Relaxed surfaces of KZr2Cu3O6 (P63/mcm)

Miller indices refer to the conventional cell with roughly a = 5.9 Å, c = 11.6 Å. A slab's termination, or an adsorbate's site, needn't be the most stable one. Unless it was free, the lattice is the bulk crystal's, which may come from another functional.

A (11-20) slab (24 Cu, 8 K, 48 O and 16 Zr atoms), relaxed in r2SCAN with the first 36 atoms held:
96
Lattice="10.2603 0 0 0 11.787 0 0 0 26.8962" pbc="T T F"
O 5.13 1.129 11.434
O 5.13 4.765 11.434
Cu 5.13 2.947 11.456
K 0 0 11.967
Zr 3.42 0 11.967
Zr 6.84 0 11.967
K 0 5.893 11.967
Zr 3.42 5.893 11.967
Zr 6.84 5.893 11.967
O 5.13 7.022 12.5
Cu 5.13 8.84 12.479
O 5.13 10.658 12.5
O 2.104 7.022 13.182
O 8.157 7.022 13.182
Cu 2.122 8.84 13.192
Cu 8.138 8.84 13.192
O 2.104 10.658 13.182
O 8.157 10.658 13.182
O 3.027 1.129 13.715
O 7.234 1.129 13.715
Cu 3.008 2.947 13.704
Cu 7.252 2.947 13.704
O 3.027 4.765 13.715
O 7.234 4.765 13.715
O 0 1.129 14.396
Cu 0 2.947 14.418
O 0 4.765 14.396
Zr 1.71 0 14.929
K 5.13 0 14.929
Zr 8.55 0 14.929
Zr 1.71 5.893 14.929
K 5.13 5.893 14.929
Zr 8.55 5.893 14.929
Cu 0 8.84 15.44
O 0 7.022 15.462
O 0 10.658 15.462
O 2.693 1.111 7.802
O 7.568 1.111 7.802
O 2.693 4.783 7.802
O 7.568 4.783 7.802
Cu 2.587 2.947 7.899
Cu 7.673 2.947 7.899
K 5.13 0.525 8.567
K 5.13 5.368 8.567
O 0 7.047 8.684
Cu 0 8.84 8.724
O 0 10.633 8.684
Zr 1.688 0.106 9.082
Zr 8.572 0.106 9.082
Zr 1.688 5.788 9.082
Zr 8.572 5.788 9.082
O 0 1.183 9.359
Cu 0 2.947 9.371
O 0 4.71 9.359
O 3.007 7.017 10.158
O 7.254 7.017 10.158
Cu 3.012 8.84 10.24
Cu 7.248 8.84 10.24
O 3.007 10.663 10.158
O 7.254 10.663 10.158
O 2.155 1.132 10.856
O 8.105 1.132 10.856
Cu 2.189 2.947 10.851
Cu 8.071 2.947 10.851
O 2.155 4.761 10.856
O 8.105 4.761 10.856
O 2.975 7.026 16.041
O 7.286 7.026 16.041
Cu 2.941 8.84 16.045
Cu 7.319 8.84 16.045
O 2.975 10.655 16.041
O 7.286 10.655 16.041
O 2.123 1.124 16.739
O 8.137 1.124 16.739
Cu 2.118 2.947 16.656
Cu 8.143 2.947 16.656
O 2.123 4.77 16.739
O 8.137 4.77 16.739
O 5.13 7.077 17.538
Cu 5.13 8.84 17.525
O 5.13 10.604 17.538
Zr 3.442 5.999 17.814
Zr 6.818 5.999 17.814
Zr 3.442 11.681 17.814
Zr 6.818 11.681 17.814
O 5.13 1.154 18.212
Cu 5.13 2.947 18.172
O 5.13 4.74 18.212
K 0 6.419 18.329
K 0 11.262 18.329
Cu 2.543 8.84 18.997
Cu 7.717 8.84 18.997
O 2.437 7.004 19.094
O 7.823 7.004 19.094
O 2.437 10.676 19.094
O 7.823 10.676 19.094

A (21-30) slab (36 Cu, 12 K, 72 O and 24 Zr atoms), relaxed in r2SCAN with the first 59 atoms held:
144
Lattice="11.787 0 0 0 15.6729 0 0 0 27.6614" pbc="T T F"
O 1.129 8.9 11.665
Cu 2.947 8.879 11.658
O 4.765 8.9 11.665
Zr 0 14.553 11.814
Zr 5.893 14.553 11.814
O 7.022 0.66 12.014
Cu 8.84 0.656 11.993
O 10.658 0.66 12.014
Cu 8.84 3.745 12.125
O 7.022 3.761 12.111
O 10.658 3.761 12.111
K 0 11.195 12.46
K 5.893 11.195 12.46
O 1.129 2.956 12.809
Cu 2.947 2.972 12.795
O 4.765 2.956 12.809
O 1.129 6.056 12.906
Cu 2.947 6.061 12.927
O 4.765 6.056 12.906
Zr 0 7.836 13.106
Zr 5.893 7.836 13.106
O 7.022 13.49 13.255
Cu 8.84 13.51 13.262
O 10.658 13.49 13.255
O 1.129 14.497 13.604
Cu 2.947 14.477 13.597
O 4.765 14.497 13.604
Zr 0 4.478 13.753
Zr 5.893 4.478 13.753
Cu 8.84 6.254 13.932
O 7.022 6.258 13.953
O 10.658 6.258 13.953
Cu 8.84 9.343 14.064
O 7.022 9.359 14.05
O 10.658 9.359 14.05
K 0 1.119 14.399
K 5.893 1.119 14.399
O 1.129 8.553 14.748
Cu 2.947 8.569 14.734
O 4.765 8.553 14.748
O 1.129 11.654 14.845
O 4.765 11.654 14.845
Cu 2.947 11.658 14.866
Zr 0 13.434 15.045
Zr 5.893 13.434 15.045
O 7.022 3.415 15.194
Cu 8.84 3.435 15.201
O 10.658 3.415 15.194
O 1.129 4.422 15.543
Cu 2.947 4.401 15.536
O 4.765 4.422 15.543
Zr 0 10.075 15.692
Zr 5.893 10.075 15.692
O 7.022 11.855 15.892
Cu 8.84 11.851 15.871
O 10.658 11.855 15.892
Cu 8.84 14.94 16.003
O 7.022 14.956 15.989
O 10.658 14.956 15.989
O 1.112 13.358 7.932
O 4.782 13.358 7.932
Cu 2.947 13.275 8.049
K 0.445 0.356 8.216
K 5.449 0.356 8.216
O 1.09 7.747 8.849
O 4.803 7.747 8.849
Cu 2.947 7.846 8.923
O 7.061 10.663 9.347
O 10.619 10.663 9.347
Zr 0.156 12.399 9.3
Zr 5.738 12.399 9.3
O 7.081 1.964 9.449
O 10.6 1.964 9.449
Cu 8.84 10.663 9.391
Cu 8.84 1.901 9.598
O 1.203 10.682 9.599
Cu 2.947 10.686 9.638
O 4.691 10.682 9.599
O 1.193 3.192 9.825
O 4.701 3.192 9.825
Cu 2.947 3.13 9.943
K 0.139 5.495 9.943
K 5.754 5.495 9.943
Zr 0.097 9.015 9.888
Zr 5.796 9.015 9.888
O 7.023 13.782 10.176
O 10.657 13.782 10.176
Cu 8.84 13.834 10.262
O 1.133 0.365 10.918
Cu 2.947 0.4 10.949
O 4.761 0.365 10.918
Zr 5.933 2.236 11.03
Zr 11.748 2.236 11.03
O 1.129 13.003 11.026
Cu 2.947 13.05 10.96
O 4.764 13.003 11.026
O 7.023 7.934 11.287
O 10.658 7.934 11.287
Cu 8.84 7.944 11.363
K 0.453 6.703 16.244
K 5.441 6.703 16.244
Cu 2.947 14.155 16.701
Cu 2.947 1.613 16.846
O 1.107 14.159 16.806
O 4.786 14.159 16.806
O 1.149 1.564 16.883
O 4.745 1.564 16.883
Zr 0.052 3.31 16.945
Zr 5.842 3.31 16.945
Cu 8.84 8.765 16.932
O 7.034 8.752 16.956
O 10.647 8.752 16.956
Cu 2.947 9.876 17.451
Zr 6.101 0.002 17.584
Zr 11.579 0.002 17.584
O 1.083 9.923 17.579
O 4.81 9.923 17.579
Cu 8.84 1.821 17.721
Cu 8.84 4.951 17.686
O 7.052 1.862 17.751
O 10.628 1.862 17.751
O 7.006 5.017 17.805
O 10.674 5.017 17.805
Cu 2.947 4.006 18.524
O 1.134 4.081 18.669
O 4.76 4.081 18.669
Cu 2.947 7.162 18.728
K 5.941 12.419 18.743
K 11.74 12.419 18.743
O 1.142 7.152 18.796
O 4.752 7.152 18.796
Zr 6.206 8.859 18.765
Zr 11.474 8.859 18.765
Cu 8.84 14.872 18.938
O 6.992 14.788 19.046
O 10.689 14.788 19.046
Zr 5.912 5.609 19.319
Zr 11.768 5.609 19.319
Cu 8.84 10.162 19.675
O 7.018 10.289 19.74
O 10.663 10.289 19.74
O 7.047 7.231 19.842
O 10.634 7.231 19.842
Cu 8.84 7.346 19.783

A (11-22) slab (24 Cu, 8 K, 48 O and 16 Zr atoms), relaxed in r2SCAN with the first 40 atoms held:
96
Lattice="10.2603 0 0 0 13.1918 0 0 0 25.6085" pbc="T T F"
O 3.027 10.756 10.903
O 7.234 10.756 10.903
Cu 3.008 6.019 11.253
Cu 7.252 6.019 11.253
K 0 2.606 11.481
Zr 3.42 2.606 11.481
Zr 6.84 2.606 11.481
O 0 7.954 11.45
Zr 1.71 9.202 11.481
K 5.13 9.202 11.481
Zr 8.55 9.202 11.481
O 0 10.449 11.512
Cu 3.008 12.385 11.709
Cu 7.252 12.385 11.709
O 3.027 7.648 12.059
O 7.234 7.648 12.059
Cu 0 12.064 12.347
O 3.027 0.813 12.536
O 7.234 0.813 12.536
O 5.13 3.375 12.464
O 0 0.507 13.144
O 2.104 3.069 13.073
O 8.157 3.069 13.073
Cu 5.13 5.009 13.261
O 2.104 9.425 13.549
O 8.157 9.425 13.549
Cu 2.122 4.689 13.899
Cu 8.138 4.689 13.899
Zr 1.71 1.276 14.127
K 5.13 1.276 14.127
Zr 8.55 1.276 14.127
O 5.13 6.624 14.097
K 0 7.872 14.127
Zr 3.42 7.872 14.127
Zr 6.84 7.872 14.127
O 5.13 9.119 14.158
Cu 2.122 11.055 14.356
Cu 8.138 11.055 14.356
O 2.104 6.318 14.706
O 8.157 6.318 14.706
O 0 3.484 7.823
O 2.651 5.458 8.058
O 7.61 5.458 8.058
O 5.13 9.544 8.148
O 2.319 11.975 8.162
O 7.941 11.975 8.162
K 0 10.865 8.254
Cu 5.13 7.723 8.443
K 5.13 4.419 8.728
Cu 2.635 7.134 8.772
Cu 7.625 7.134 8.772
Zr 1.603 4.025 8.899
Zr 8.658 4.025 8.899
Zr 3.462 10.634 8.927
Zr 6.799 10.634 8.927
Cu 2.332 0.428 9.012
Cu 7.929 0.428 9.012
O 2.301 8.865 9.396
O 7.959 8.865 9.396
O 5.13 11.726 9.38
O 2.21 2.145 9.693
O 8.05 2.145 9.693
Cu 5.13 0.253 9.918
O 0 4.67 10.055
O 5.13 1.992 10.403
O 2.944 4.363 10.586
O 7.316 4.363 10.586
Cu 0 6.304 10.774
Cu 5.13 10.769 14.834
O 2.186 12.71 15.023
O 8.075 12.71 15.023
O 0 1.89 15.205
O 5.13 12.404 15.553
Cu 0 3.629 15.69
O 2.92 1.736 15.916
O 7.34 1.736 15.916
O 0 5.348 16.228
O 2.829 8.209 16.212
O 7.431 8.209 16.212
Cu 2.798 3.453 16.597
Cu 7.462 3.453 16.597
Zr 1.669 6.44 16.681
Zr 8.592 6.44 16.681
Zr 3.528 13.048 16.709
Zr 6.733 13.048 16.709
Cu 2.495 9.939 16.836
Cu 7.765 9.939 16.836
K 0 12.654 16.881
Cu 0 9.351 17.166
O 2.811 5.099 17.446
O 7.45 5.099 17.446
K 5.13 6.208 17.355
O 0 7.529 17.46
O 2.479 11.616 17.55
O 7.781 11.616 17.55
O 5.13 0.398 17.785
